Relaxed point defects in ZnGaAsS (R3m)

Each is one defect in a periodic cell, named by the atoms that it adds and removes. Nearby atoms may have rearranged, and its site needn't be the most stable one. Unless it was free, the lattice is the bulk crystal's, which may come from another functional.

One interstitial As atom (As13Ga12S12Zn12, charge +1), relaxed in r2SCAN:
49
Lattice="-7.8446 2.2645 -6.3862 -1.9611 -7.9259 -6.3862 -9.8057 1.1323 6.3862" pbc="T T T"
Ga -9.848 -3.441 -9.66
As -7.881 -4.554 -8.837
As -11.786 -4.546 -8.823
Zn -3.987 -4.873 -6.351
Zn -15.704 -4.633 -6.356
Zn -7.95 -4.602 -6.407
Zn -11.731 -4.487 -6.397
Zn -13.784 -1.18 -6.351
Zn -6.336 -1.162 -6.357
Zn -9.995 -1.11 -6.366
Zn -7.865 2.215 -6.396
S -6.071 -5.835 -5.559
S -9.857 -5.731 -5.603
S -13.646 -5.55 -5.577
S -15.714 -2.328 -5.613
S -11.873 -2.267 -5.586
S -8.211 -2.347 -5.582
S -9.84 1.116 -5.597
As -4.925 -2.916 -5.294
Ga -9.849 -5.713 -3.26
Ga -7.951 -2.273 -3.277
Ga -9.804 1.12 -3.263
Ga -5.94 1.1 -3.265
Ga -5.921 -5.725 -3.25
Ga -13.728 -5.628 -3.224
Ga -15.714 -2.294 -3.236
Ga -11.785 -2.269 -3.201
Ga -13.737 1.099 -3.152
Ga -3.623 -2.013 -2.996
As -5.819 -3.335 -2.731
As -7.888 -6.806 -2.391
As -9.842 -3.46 -2.419
As -1.895 -3.473 -2.387
As -13.745 -3.378 -2.373
As -15.69 -0.055 -2.359
As -11.732 -0.003 -2.426
As -7.867 -0.031 -2.429
As -3.961 0.189 -2.239
Zn -11.361 0.074 -0.06
Zn -9.82 -3.463 -0.006
Zn -7.803 -0.049 -0.004
Zn -4.012 -0.114 0.14
S -11.768 -4.608 0.784
S -9.679 -1.235 0.825
S -5.94 -1.247 0.839
S -15.775 2.197 0.788
S -13.273 -0.134 1.169
Ga -9.769 -1.166 3.168
As -9.842 1.098 3.955

One interstitial As atom (As13Ga12S12Zn12, charge +3), loosely relaxed in r2SCAN:
49
Lattice="-7.8446 2.2645 -6.3862 -1.9611 -7.9259 -6.3862 -9.8057 1.1323 6.3862" pbc="T T T"
Ga -9.826 -3.448 -9.719
As -11.779 -4.469 -8.789
As -7.874 -4.549 -8.804
Zn -15.712 -4.491 -6.396
Zn -11.742 -4.451 -6.37
Zn -7.855 -4.537 -6.371
Zn -3.955 -4.555 -6.284
Zn -5.92 -1.157 -6.287
Zn -13.733 -1.139 -6.277
Zn -9.797 -1.087 -6.281
Zn -7.882 2.237 -6.304
S -9.82 -5.671 -5.65
S -5.912 -5.672 -5.587
S -13.726 -5.525 -5.575
S -15.707 -2.273 -5.565
S -7.87 -2.285 -5.588
S -11.756 -2.222 -5.567
S -9.793 1.14 -5.524
Ga -9.779 -5.643 -3.361
Ga -5.938 -5.727 -3.258
Ga -15.754 -2.309 -3.273
Ga -7.931 -2.279 -3.26
Ga -5.94 1.136 -3.336
Ga -13.72 -5.296 -3.234
Ga -4.212 -2.435 -3.188
Ga -11.727 -2.176 -3.236
Ga -13.633 1.121 -3.236
Ga -9.729 1.18 -3.166
As -7.905 -6.828 -2.428
As -9.866 -3.43 -2.424
As -1.943 -3.408 -2.375
As -7.802 -0.041 -2.408
As -3.924 0.022 -2.375
As -6.079 -3.509 -2.312
As -13.722 -3.169 -2.313
As -15.49 -0.115 -2.317
As -11.685 0.048 -2.344
Zn -9.785 -3.431 -0.007
Zn -7.756 -0.015 0.009
Zn -11.726 0.027 0.075
Zn -3.878 -0.017 0.106
S -11.773 -4.541 0.748
S -15.698 2.256 0.747
S -9.685 -1.189 0.807
S -5.838 -1.151 0.82
S -13.796 -1.176 0.872
As -11.75 0.01 2.834
Ga -9.482 -1.304 3.147
As -9.811 1.129 4

One interstitial As atom (As13Ga12S12Zn12, charge -1), loosely relaxed in r2SCAN:
49
Lattice="-7.8446 2.2645 -6.3862 -1.9611 -7.9259 -6.3862 -9.8057 1.1323 6.3862" pbc="T T T"
Ga -9.874 -3.4 -9.645
As -7.933 -4.561 -8.783
As -11.819 -4.537 -8.828
Zn -4.142 -4.833 -6.366
Zn -15.763 -4.485 -6.379
Zn -7.89 -4.541 -6.361
Zn -11.765 -4.422 -6.398
Zn -9.886 -1.192 -6.379
Zn -6.043 -1.079 -6.433
Zn -13.921 -1.221 -6.243
S -9.783 1.099 -5.665
S -9.853 -5.621 -5.595
S -13.726 -5.497 -5.622
S -6.089 -5.895 -5.548
S -15.878 -2.283 -5.509
S -7.978 -2.299 -5.545
S -11.864 -2.23 -5.54
As -4.61 -2.675 -5.415
Ga -13.788 -5.684 -3.281
Ga -9.803 1.148 -3.346
Ga -5.9 1.112 -3.266
Ga -9.884 -5.652 -3.248
Ga -5.985 -5.718 -3.209
Ga -15.789 -2.282 -3.174
Ga -11.87 -2.266 -3.166
Ga -7.93 -2.292 -3.191
Ga -13.822 1.122 -3.25
Ga -4.139 -2.397 -3.105
As -11.774 0.067 -2.557
As -3.966 -0.065 -2.461
As -15.805 0.014 -2.456
As -7.861 0.005 -2.467
As -7.952 -6.819 -2.411
As -13.827 -3.445 -2.398
As -9.909 -3.399 -2.395
As -2.038 -3.412 -2.413
As -6.078 -3.507 -2.244
Zn -11.354 0.381 -0.235
Zn -7.624 0.087 -0.052
Zn -9.988 -3.28 0.025
Zn -3.93 -0.132 -0.037
S -9.455 -1.047 0.726
S -11.86 -4.638 0.786
S -12.237 -1.347 0.76
S -5.855 -1.211 0.792
S -15.721 2.274 0.775
Ga -9.909 -1.125 3.018
As -9.867 1.114 3.913
Zn -9.806 1.108 6.34

One interstitial As atom (As13Ga12S12Zn12, charge -3), loosely relaxed in r2SCAN:
49
Lattice="-7.8446 2.2645 -6.3862 -1.9611 -7.9259 -6.3862 -9.8057 1.1323 6.3862" pbc="T T T"
Ga -9.767 -3.38 -9.703
As -11.759 -4.491 -8.884
As -7.853 -4.572 -8.848
Zn -11.316 -3.785 -6.636
Zn -9.293 -0.829 -6.578
Zn -15.722 -4.602 -6.403
Zn -7.755 -4.496 -6.43
As -11.583 -1.35 -6.357
Zn -4.049 -4.484 -6.139
S -9.738 -5.495 -5.703
S -7.681 -2.218 -5.673
S -9.645 1.393 -5.664
S -5.95 -5.682 -5.477
S -15.776 -2.306 -5.541
S -12.686 -3.726 -4.861
Ga -13.647 -5.508 -3.504
Ga -9.781 -5.583 -3.359
Ga -7.911 -2.208 -3.358
Ga -5.796 1.065 -3.275
Ga -13.699 1.153 -3.329
Ga -9.792 1.166 -3.344
Ga -5.94 -5.634 -3.15
Ga -11.967 -2.428 -3.193
Ga -15.687 -2.281 -3.173
As -1.689 -3.361 -2.61
As -11.762 -0.085 -2.618
As -9.836 -3.347 -2.482
As -15.643 0.036 -2.495
As -7.831 0.047 -2.518
As -7.897 -6.792 -2.442
As -6.085 -3.371 -2.426
As -3.818 -0.014 -2.436
Ga -3.878 -2.449 -2.209
As -13.896 -3.459 -2.096
Zn -11.969 -0.246 -0.172
Zn -11.662 -6.626 -0.114
Zn -7.844 0.193 -0.101
Zn -9.739 -3.338 -0.047
Zn -6.111 -3.347 0.022
Zn -15.471 -0.02 -0.036
Zn -3.919 0.065 -0.048
S -9.745 -1.047 0.605
S -12.13 1.864 0.632
S -11.711 -4.427 0.729
S -5.979 -0.982 0.728
S -15.738 2.269 0.747
S -13.746 -1.204 0.936
Ga -9.668 -1.026 2.922
As -9.777 1.215 3.824

One interstitial As atom (As13Ga12S12Zn12, charge +2, atomic moments summing to 0.6 μB), loosely relaxed in r2SCAN:
49
Lattice="-7.8446 2.2645 -6.3862 -1.9611 -7.9259 -6.3862 -9.8057 1.1323 6.3862" pbc="T T T"
Ga -9.818 -3.455 -9.713
As -11.774 -4.49 -8.803
As -7.851 -4.53 -8.814
Zn -15.701 -4.491 -6.405
Zn -11.745 -4.455 -6.38
Zn -7.849 -4.536 -6.385
Zn -3.959 -4.544 -6.307
Zn -5.919 -1.157 -6.304
Zn -13.738 -1.132 -6.31
Zn -9.806 -1.098 -6.302
Zn -7.867 2.255 -6.326
S -9.81 -5.667 -5.652
S -5.908 -5.681 -5.593
S -13.723 -5.524 -5.6
S -15.7 -2.271 -5.571
S -7.874 -2.281 -5.592
S -11.767 -2.22 -5.56
S -9.792 1.138 -5.538
Ga -9.737 -5.629 -3.352
Ga -5.921 -5.73 -3.263
Ga -13.727 -5.329 -3.268
Ga -15.733 -2.291 -3.265
Ga -7.929 -2.268 -3.262
Ga -5.943 1.156 -3.328
Ga -4.212 -2.429 -3.201
Ga -11.74 -2.172 -3.222
Ga -13.633 1.11 -3.22
Ga -9.77 1.153 -3.17
As -7.868 -6.832 -2.434
As -1.978 -3.464 -2.368
As -9.857 -3.406 -2.436
As -7.813 -0.029 -2.425
As -3.991 0.023 -2.372
As -6.083 -3.511 -2.34
As -13.718 -3.209 -2.335
As -15.52 -0.087 -2.334
As -11.702 0.037 -2.283
Zn -9.776 -3.426 -0.02
Zn -7.759 -0.016 -0.006
Zn -3.889 -0.023 0.08
Zn -11.734 0.014 0.21
S -11.77 -4.528 0.753
S -13.813 -1.181 0.848
S -9.674 -1.194 0.778
S -5.84 -1.153 0.83
S -15.694 2.261 0.751
Ga -9.509 -1.298 3.108
As -11.736 0.009 3.078
As -9.748 1.165 4.001

One interstitial Zn atom (As12Ga12S12Zn13, charge +2), relaxed in r2SCAN:
49
Lattice="-7.8446 2.2645 -6.3862 -1.9611 -7.9259 -6.3862 -9.8057 1.1323 6.3862" pbc="T T T"
Ga -9.742 -3.414 -9.685
As -11.757 -4.548 -8.837
As -7.824 -4.512 -8.79
Zn -11.773 -2.248 -7.906
Zn -19.58 -4.498 -6.362
Zn -15.684 -4.498 -6.359
Zn -7.846 -4.506 -6.365
Zn -3.928 -4.509 -6.37
Zn -11.761 -4.616 -6.318
Zn -9.692 -1.047 -6.336
S -9.791 -5.653 -5.578
S -13.739 -5.639 -5.571
S -5.891 -5.635 -5.596
S -15.698 -2.245 -5.57
S -7.813 -2.241 -5.569
S -9.798 1.182 -5.573
S -11.756 -2.238 -5.546
Ga -5.946 -5.674 -3.285
Ga -3.933 -2.167 -3.305
Ga -5.868 1.168 -3.256
Ga -9.809 -5.652 -3.234
Ga -13.726 -5.639 -3.231
Ga -15.69 -2.238 -3.232
Ga -7.948 -2.182 -3.245
Ga -9.803 1.033 -3.249
Ga -13.743 1.156 -3.233
Ga -11.785 -2.252 -3.091
As -1.941 -3.357 -2.451
As -7.862 -6.782 -2.397
As -13.755 -3.388 -2.406
As -9.807 -3.396 -2.392
As -5.915 -3.346 -2.445
As -15.682 0.011 -2.404
As -11.786 0.033 -2.394
As -7.811 0.041 -2.387
As -3.921 0.044 -2.409
Zn -9.791 -3.369 0.039
Zn -11.755 0.036 0.038
Zn -7.849 0.012 0.045
Zn -3.926 0.034 0.016
Zn -15.665 0.054 0.019
Zn -5.97 -3.317 0.073
S -11.765 -4.499 0.775
S -13.722 -1.11 0.769
S -9.811 -1.11 0.813
S -5.881 -1.092 0.809
S -15.678 2.296 0.8
Ga -9.713 -1.053 3.133
As -9.811 1.171 3.985

One interstitial Zn atom (As12Ga12S12Zn13, charge +1, atomic moments summing to 0.6 μB), relaxed in r2SCAN:
49
Lattice="-7.8446 2.2645 -6.3862 -1.9611 -7.9259 -6.3862 -9.8057 1.1323 6.3862" pbc="T T T"
Ga -9.77 -3.408 -9.662
As -11.774 -4.574 -8.834
As -7.835 -4.511 -8.799
Zn -11.756 -2.241 -7.884
Zn -15.677 -4.494 -6.363
Zn -7.849 -4.493 -6.375
Zn -9.733 -1.058 -6.38
Zn -11.761 -4.597 -6.326
Zn -3.935 -4.52 -6.337
S -13.736 -5.635 -5.556
S -9.786 -5.64 -5.574
S -5.91 -5.642 -5.58
S -15.685 -2.244 -5.555
S -7.837 -2.227 -5.603
S -9.801 1.169 -5.606
S -11.769 -2.247 -5.472
Ga -5.947 -5.673 -3.261
Ga -7.94 -2.199 -3.262
Ga -3.935 -2.194 -3.276
Ga -9.813 1.052 -3.268
Ga -5.871 1.165 -3.258
Ga -13.725 -5.641 -3.211
Ga -9.807 -5.634 -3.228
Ga -15.689 -2.239 -3.211
Ga -13.72 1.145 -3.229
Ga -11.811 -2.267 -3.078
As -1.903 -3.339 -2.479
As -7.869 -6.789 -2.403
As -13.771 -3.4 -2.363
As -9.816 -3.389 -2.383
As -5.944 -3.346 -2.446
As -15.663 0.02 -2.413
As -11.779 0.022 -2.382
As -7.808 0.044 -2.411
As -3.924 0.035 -2.414
Zn -11.739 -6.763 0.009
Zn -9.781 -3.367 0.039
Zn -15.67 0.049 0.008
Zn -11.751 0.036 0.04
Zn -7.826 0.034 0.01
Zn -3.925 0.033 0.01
Zn -5.949 -3.324 0.062
S -11.758 -4.503 0.787
S -13.725 -1.111 0.786
S -9.776 -1.092 0.773
S -5.875 -1.091 0.812
S -15.676 2.299 0.794
Ga -9.703 -1.051 3.102
As -9.794 1.177 3.974

One interstitial Ga atom (As12Ga13S12Zn12, charge +3), loosely relaxed in r2SCAN:
49
Lattice="-7.8446 2.2645 -6.3862 -1.9611 -7.9259 -6.3862 -9.8057 1.1323 6.3862" pbc="T T T"
Ga -9.715 -3.438 -9.707
As -11.754 -4.54 -8.823
As -7.813 -4.516 -8.785
Ga -11.772 -2.242 -7.948
Zn -19.569 -4.495 -6.354
Zn -15.685 -4.502 -6.352
Zn -7.845 -4.515 -6.362
Zn -3.928 -4.51 -6.366
Zn -11.756 -4.657 -6.282
Zn -9.635 -1.01 -6.317
S -9.781 -5.664 -5.574
S -13.744 -5.646 -5.575
S -5.889 -5.638 -5.601
S -15.707 -2.251 -5.574
S -7.8 -2.251 -5.563
S -11.75 -2.239 -5.598
S -9.795 1.202 -5.563
Ga -5.973 -5.69 -3.308
Ga -7.997 -2.154 -3.256
Ga -3.932 -2.126 -3.324
Ga -9.811 0.99 -3.252
Ga -5.86 1.174 -3.267
Ga -9.814 -5.662 -3.236
Ga -13.729 -5.633 -3.241
Ga -15.687 -2.241 -3.241
Ga -13.757 1.157 -3.238
Ga -11.792 -2.257 -3.07
As -7.871 -6.788 -2.388
As -13.759 -3.39 -2.405
As -9.814 -3.406 -2.394
As -1.955 -3.368 -2.433
As -5.909 -3.342 -2.44
As -15.687 -0.002 -2.395
As -11.801 0.031 -2.394
As -7.801 0.051 -2.376
As -3.919 0.06 -2.4
Zn -9.792 -3.371 0.041
Zn -11.755 0.034 0.04
Zn -3.93 0.034 0.021
Zn -15.658 0.056 0.028
Zn -6.009 -3.297 0.093
Zn -7.851 0.008 0.052
S -11.764 -4.497 0.768
S -13.718 -1.112 0.765
S -9.813 -1.113 0.813
S -5.883 -1.086 0.81
S -15.676 2.293 0.799
Ga -9.662 -1.019 3.114
As -9.825 1.178 3.994

One interstitial Ga atom (As12Ga13S12Zn12, charge +2, atomic moments summing to 0.7 μB), relaxed in r2SCAN:
49
Lattice="-7.8446 2.2645 -6.3862 -1.9611 -7.9259 -6.3862 -9.8057 1.1323 6.3862" pbc="T T T"
Ga -9.736 -3.423 -9.689
As -11.771 -4.573 -8.837
As -7.823 -4.516 -8.79
Ga -11.755 -2.233 -7.921
Zn -19.577 -4.496 -6.367
Zn -15.681 -4.499 -6.358
Zn -7.852 -4.509 -6.368
Zn -11.764 -4.629 -6.301
Zn -3.933 -4.519 -6.349
Zn -9.674 -1.036 -6.345
S -9.789 -5.653 -5.574
S -13.743 -5.64 -5.561
S -5.904 -5.643 -5.592
S -15.702 -2.252 -5.557
S -7.814 -2.242 -5.588
S -9.799 1.182 -5.588
S -11.763 -2.242 -5.498
Ga -5.968 -5.682 -3.288
Ga -7.962 -2.18 -3.266
Ga -3.934 -2.153 -3.306
Ga -9.812 1.022 -3.265
Ga -5.872 1.168 -3.264
Ga -13.726 -5.637 -3.222
Ga -9.809 -5.642 -3.231
Ga -15.687 -2.239 -3.219
Ga -13.731 1.148 -3.231
Ga -11.801 -2.263 -3.079
As -1.903 -3.337 -2.469
As -7.874 -6.791 -2.396
As -13.765 -3.395 -2.379
As -9.81 -3.393 -2.388
As -5.944 -3.34 -2.447
As -15.668 0.013 -2.406
As -11.785 0.026 -2.386
As -7.807 0.045 -2.393
As -3.925 0.052 -2.408
Zn -9.784 -3.368 0.038
Zn -11.752 0.038 0.04
Zn -7.843 0.02 0.031
Zn -3.931 0.029 0.015
Zn -15.66 0.054 0.015
Zn -5.994 -3.311 0.089
S -11.759 -4.5 0.777
S -13.721 -1.113 0.773
S -9.797 -1.103 0.791
S -5.882 -1.089 0.813
S -15.678 2.296 0.795
Ga -9.675 -1.03 3.105
As -9.804 1.183 3.983

S in place of one Ga atom (As12Ga11S13Zn12, charge +1), relaxed in r2SCAN:
48
Lattice="-7.8446 2.2645 -6.3862 -1.9611 -7.9259 -6.3862 -9.8057 1.1323 6.3862" pbc="T T T"
Zn -9.789 -5.661 -12.577
Ga -9.837 -3.374 -9.609
As -11.847 -4.496 -8.854
As -7.863 -4.544 -8.887
Zn -7.886 -4.561 -6.484
Zn -11.724 -4.531 -6.442
Zn -3.94 -4.52 -6.362
Zn -5.88 -1.16 -6.361
Zn -13.699 -1.124 -6.38
Zn -9.787 -1.13 -6.361
Zn -15.672 -4.543 -6.24
S -9.808 -5.664 -5.937
S -13.687 -5.659 -5.568
S -5.922 -5.649 -5.633
S -15.671 -2.255 -5.603
S -11.752 -2.269 -5.604
S -7.847 -2.313 -5.631
S -9.805 1.127 -5.565
Ga -5.936 -5.612 -3.316
Ga -15.717 -2.282 -3.272
Ga -11.821 -2.27 -3.277
Ga -7.829 -2.336 -3.315
Ga -13.758 1.084 -3.277
Ga -13.703 -5.621 -3.241
Ga -3.906 -2.259 -3.25
Ga -9.775 1.149 -3.226
Ga -5.878 1.086 -3.219
S -9.829 -5.678 -2.93
As -7.857 -0.089 -2.464
As -13.753 -3.38 -2.408
As -5.867 -3.388 -2.425
As -1.937 -3.354 -2.408
As -15.684 -0.033 -2.406
As -11.738 0.015 -2.405
As -3.873 -0.008 -2.405
As -7.847 -6.811 -2.302
As -9.821 -3.395 -2.301
Zn -7.826 0.036 -0.051
Zn -11.757 0.003 0.036
Zn -3.906 0 0.028
Zn -9.807 -3.374 0.147
S -11.783 -4.505 0.815
S -13.717 -1.132 0.797
S -9.782 -1.098 0.82
S -5.879 -1.13 0.781
S -15.669 2.227 0.818
Ga -9.752 -1.131 3.146
As -9.795 1.138 4.138

As in place of one Ga atom (As13Ga11S12Zn12, charge +1, atomic moments summing to 0.6 μB), relaxed in r2SCAN:
48
Lattice="-7.8446 2.2645 -6.3862 -1.9611 -7.9259 -6.3862 -9.8057 1.1323 6.3862" pbc="T T T"
Zn -9.798 -5.66 -12.648
Ga -9.822 -3.384 -9.607
As -11.797 -4.523 -8.83
As -7.855 -4.537 -8.842
Zn -11.784 -4.512 -6.416
Zn -7.812 -4.512 -6.433
Zn -3.926 -4.523 -6.36
Zn -13.708 -1.131 -6.372
Zn -9.791 -1.133 -6.365
Zn -5.87 -1.141 -6.361
Zn -15.691 -4.531 -6.28
S -9.797 -5.659 -5.817
S -13.712 -5.666 -5.57
S -5.897 -5.659 -5.595
S -15.674 -2.261 -5.581
S -11.756 -2.27 -5.59
S -7.84 -2.278 -5.594
S -9.81 1.124 -5.573
Ga -5.892 -5.629 -3.265
Ga -11.801 -2.265 -3.253
Ga -7.822 -2.286 -3.264
Ga -13.748 1.098 -3.253
As -9.822 -5.674 -3.213
Ga -13.733 -5.634 -3.233
Ga -15.7 -2.276 -3.239
Ga -3.912 -2.26 -3.239
Ga -9.803 1.131 -3.234
Ga -5.878 1.111 -3.223
As -13.736 -3.388 -2.404
As -5.87 -3.388 -2.415
As -1.954 -3.38 -2.408
As -15.688 -0.018 -2.405
As -11.76 0.004 -2.412
As -7.851 -0.029 -2.443
As -3.902 -0.004 -2.409
As -7.817 -6.813 -2.348
As -9.807 -3.368 -2.348
Zn -11.765 -0.006 0.025
Zn -7.828 -0.027 -0.029
Zn -3.909 -0.001 0.021
Zn -9.804 -3.407 0.106
S -11.776 -4.521 0.815
S -13.721 -1.135 0.805
S -9.794 -1.121 0.811
S -5.877 -1.134 0.796
S -15.683 2.249 0.814
Ga -9.786 -1.155 3.148
As -9.837 1.11 4.061

Zn in place of one S atom (As12Ga12S11Zn13, charge +2), loosely relaxed in r2SCAN:
48
Lattice="-7.8446 2.2645 -6.3862 -1.9611 -7.9259 -6.3862 -9.8057 1.1323 6.3862" pbc="T T T"
Ga -9.794 -3.348 -9.619
As -11.721 -4.544 -8.796
As -7.87 -4.54 -8.78
Zn -9.797 -5.647 -6.351
Zn -15.79 -4.498 -6.429
Zn -12.174 -4.306 -6.44
Zn -7.437 -4.294 -6.412
Zn -13.751 -1.153 -6.359
Zn -9.798 -1.095 -6.391
S -13.825 -5.661 -5.61
S -15.718 -2.283 -5.575
S -11.771 -2.215 -5.577
S -7.823 -2.189 -5.551
S -9.774 1.153 -5.586
S -5.812 -5.683 -5.549
Ga -9.807 -5.664 -3.464
Ga -13.736 -5.652 -3.247
Ga -5.897 -5.646 -3.195
Ga -15.67 -2.254 -3.212
Ga -11.785 -2.259 -3.228
Ga -7.837 -2.288 -3.197
Ga -3.922 -2.263 -3.245
Ga -13.732 1.116 -3.232
Ga -9.827 1.117 -3.244
Ga -5.838 1.123 -3.23
As -7.883 -6.785 -2.506
As -9.818 -3.436 -2.506
As -13.727 -3.402 -2.41
As -5.867 -3.39 -2.391
As -1.958 -3.37 -2.419
As -15.69 0.003 -2.415
As -11.768 0 -2.424
As -7.833 0.044 -2.409
As -3.901 -0.009 -2.417
Zn -11.744 -6.786 -0.056
Zn -7.852 -0.462 -0.054
Zn -9.827 -3.503 -0.044
Zn -13.666 -3.386 0.016
Zn -11.781 -0.007 -0.011
Zn -3.892 -0.015 -0.002
Zn -15.644 0.05 0.009
S -11.76 -4.565 0.805
S -9.854 -1.215 0.772
S -5.843 -1.169 0.807
S -13.725 -1.132 0.8
S -15.712 2.283 0.808
Ga -9.799 -1.149 3.134
As -9.779 1.144 3.851

Zn in place of one S atom (As12Ga12S11Zn13, charge -2), loosely relaxed in r2SCAN:
48
Lattice="-7.8446 2.2645 -6.3862 -1.9611 -7.9259 -6.3862 -9.8057 1.1323 6.3862" pbc="T T T"
Ga -9.808 -3.449 -9.584
As -7.714 -4.455 -8.91
As -11.745 -4.553 -8.61
Zn -9.655 -5.571 -6.453
Zn -15.767 -4.502 -6.548
Zn -7.646 -4.41 -6.439
Zn -9.771 -1.124 -6.351
Zn -11.768 -4.514 -5.906
S -15.63 -2.236 -5.725
S -13.889 -5.66 -5.598
S -5.765 -5.643 -5.574
S -11.767 -2.166 -5.568
S -7.771 -2.165 -5.572
S -9.779 1.148 -5.534
Ga -10.248 -5.912 -4.104
Ga -15.61 -2.221 -3.395
Ga -13.806 -5.677 -3.238
Ga -5.898 -5.706 -3.182
Ga -11.683 -2.267 -3.213
Ga -7.887 -2.258 -3.181
Ga -3.921 -2.266 -3.236
Ga -9.792 1.141 -3.153
Ga -13.69 1.207 -3.214
Ga -5.932 1.153 -3.195
As -8.049 -6.662 -2.62
As -9.794 -3.64 -2.62
As -13.699 -3.383 -2.468
As -5.872 -3.394 -2.452
As -15.662 0.015 -2.465
As -1.987 -3.439 -2.398
As -11.764 0.003 -2.39
As -3.973 -0.004 -2.396
As -7.855 0.029 -2.226
Zn -9.809 -3.485 -0.162
Zn -11.772 -6.789 -0.024
Zn -13.675 -3.392 -0.028
Zn -5.817 -3.36 -0.045
Zn -15.656 0.046 -0.023
Zn -11.747 0.004 0.027
Zn -3.896 0.027 0.038
Zn -7.828 -0.001 0.481
S -11.753 -4.558 0.802
S -9.875 -1.276 0.784
S -5.797 -1.184 0.817
S -13.716 -1.129 0.792
S -15.715 2.292 0.804
Ga -9.854 -1.194 3.144
As -9.883 1.086 3.917

Zn in place of one S atom (As12Ga12S11Zn13, charge -4), loosely relaxed in r2SCAN:
48
Lattice="-7.8446 2.2645 -6.3862 -1.9611 -7.9259 -6.3862 -9.8057 1.1323 6.3862" pbc="T T T"
Ga -9.828 -3.451 -9.555
As -11.852 -4.5 -8.698
As -7.784 -4.494 -8.734
Zn -9.81 -5.659 -7.049
Zn -15.684 -4.521 -6.491
Zn -9.804 -1.132 -6.34
Zn -11.717 -4.59 -6.002
Zn -7.899 -4.571 -6.043
S -5.78 -5.659 -5.627
S -15.633 -2.232 -5.641
S -11.773 -2.203 -5.551
S -7.789 -2.188 -5.625
S -13.847 -5.681 -5.533
S -9.799 1.136 -5.528
Ga -9.783 -5.651 -4.619
Ga -15.664 -2.25 -3.296
Ga -13.682 -5.733 -3.161
Ga -5.961 -5.726 -3.246
Ga -11.655 -2.309 -3.177
Ga -7.939 -2.301 -3.245
Ga -3.942 -2.275 -3.208
Ga -5.946 1.143 -3.176
Ga -13.711 1.252 -3.176
Ga -9.797 1.138 -3.131
As -8.083 -6.63 -2.523
As -9.784 -3.684 -2.524
As -13.698 -3.4 -2.442
As -5.898 -3.406 -2.444
As -1.977 -3.411 -2.385
As -15.674 0.024 -2.438
As -11.785 -0.01 -2.389
As -3.945 -0.003 -2.391
As -7.861 -0.09 -2.314
Zn -9.791 -3.394 -0.107
Zn -13.659 -3.41 -0.008
Zn -5.832 -3.362 -0.012
Zn -11.738 0.012 0.036
Zn -3.921 -0.005 0.039
Zn -15.664 0.054 -0.004
Zn -7.876 0.078 0.379
S -11.736 -4.558 0.842
S -5.836 -1.163 0.836
S -13.723 -1.136 0.808
S -15.707 2.299 0.835
S -9.88 -1.226 0.856
Ga -9.842 -1.061 3.227
As -9.611 1.242 3.874
Zn -9.83 1.125 6.295

Zn in place of one S atom (As12Ga12S11Zn13, charge +1, atomic moments summing to 0.5 μB), loosely relaxed in r2SCAN:
48
Lattice="-7.8446 2.2645 -6.3862 -1.9611 -7.9259 -6.3862 -9.8057 1.1323 6.3862" pbc="T T T"
Ga -9.836 -3.377 -9.612
As -7.877 -4.56 -8.844
As -11.757 -4.548 -8.764
Zn -7.46 -4.362 -6.494
Zn -15.752 -4.511 -6.448
Zn -13.749 -1.166 -6.394
Zn -9.801 -1.099 -6.403
Zn -11.917 -4.366 -6.313
Zn -9.853 -5.749 -5.918
S -5.813 -5.69 -5.573
S -13.788 -5.634 -5.623
S -15.715 -2.285 -5.604
S -11.777 -2.176 -5.582
S -7.828 -2.25 -5.611
S -9.778 1.151 -5.588
Ga -13.766 -5.652 -3.273
Ga -9.887 -5.602 -3.31
Ga -7.848 -2.299 -3.257
Ga -3.931 -2.269 -3.257
Ga -13.741 1.122 -3.262
Ga -5.888 1.092 -3.264
Ga -5.896 -5.671 -3.209
Ga -15.693 -2.269 -3.246
Ga -11.801 -2.224 -3.241
Ga -9.809 1.122 -3.235
As -7.912 -6.776 -2.523
As -9.836 -3.373 -2.453
As -7.844 -0.029 -2.458
As -13.736 -3.398 -2.434
As -5.885 -3.404 -2.431
As -1.963 -3.381 -2.439
As -15.698 -0.005 -2.445
As -11.777 0.027 -2.418
As -3.929 -0.008 -2.437
Zn -11.758 -6.783 -0.031
Zn -13.671 -3.388 -0.006
Zn -9.814 -3.426 0
Zn -7.736 -0.238 -0.04
Zn -15.651 0.026 -0.018
Zn -11.748 0.016 0
Zn -3.896 -0.026 -0.015
S -11.761 -4.548 0.801
S -9.792 -1.155 0.76
S -5.808 -1.216 0.785
S -13.712 -1.129 0.781
S -15.705 2.267 0.769
Ga -9.806 -1.145 3.106
As -9.833 1.132 3.892

Zn in place of one S atom (As12Ga12S11Zn13, charge -1, atomic moments summing to 0.5 μB), loosely relaxed in r2SCAN:
48
Lattice="-7.8446 2.2645 -6.3862 -1.9611 -7.9259 -6.3862 -9.8057 1.1323 6.3862" pbc="T T T"
Ga -9.831 -3.421 -9.552
As -7.788 -4.512 -8.868
As -11.744 -4.561 -8.579
Zn -15.785 -4.487 -6.578
Zn -1.982 -7.916 -6.396
Zn -7.582 -4.542 -6.43
Zn -13.667 -1.176 -6.42
Zn -9.765 -1.126 -6.371
Zn -9.483 -5.856 -5.912
Zn -11.685 -4.592 -5.93
S -15.662 -2.271 -5.671
S -7.778 -2.266 -5.664
S -5.694 -5.706 -5.557
S -13.853 -5.628 -5.616
S -11.733 -2.223 -5.57
S -9.791 1.139 -5.549
Ga -10.273 -5.405 -3.637
Ga -13.83 -5.664 -3.258
Ga -7.85 -2.314 -3.322
Ga -3.929 -2.27 -3.252
Ga -15.663 -2.244 -3.32
Ga -5.93 1.139 -3.271
Ga -13.766 1.229 -3.291
Ga -5.895 -5.717 -3.181
Ga -11.777 -2.166 -3.227
Ga -9.802 1.151 -3.179
As -8.087 -6.635 -2.674
As -13.718 -3.383 -2.453
As -5.88 -3.415 -2.456
As -7.85 -0.071 -2.486
As -15.684 0.016 -2.472
As -9.839 -3.353 -2.43
As -1.965 -3.393 -2.422
As -3.992 -0.003 -2.426
As -11.817 0.091 -2.415
Zn -13.636 -3.401 -0.018
Zn -9.802 -3.425 0.004
Zn -7.784 -0.215 -0.04
Zn -15.655 0.021 -0.036
Zn -11.766 0.039 0.004
Zn -3.901 -0.016 0.002
S -15.706 2.276 0.748
S -11.736 -4.554 0.838
S -9.838 -1.179 0.773
S -5.81 -1.238 0.756
S -13.706 -1.133 0.777
Ga -9.82 -1.127 3.118
As -9.898 1.139 3.945
